Relaxed crystal structures

CdO2 (Pa-3), relaxed in PBE0:
{"group": "Pa-3", "cell": {"a": 5.315}, "sites": [["Cd", "4a", 0, 0, 0], ["O", "8c", 0.4208, 0.4208, 0.4208]]}

PbO2 (Pa-3), relaxed in r2SCAN:
{"group": "Pa-3", "cell": {"a": 5.367}, "sites": [["Pb", "4a", 0, 0, 0], ["O", "8c", 0.3369, 0.3369, 0.3369]]}
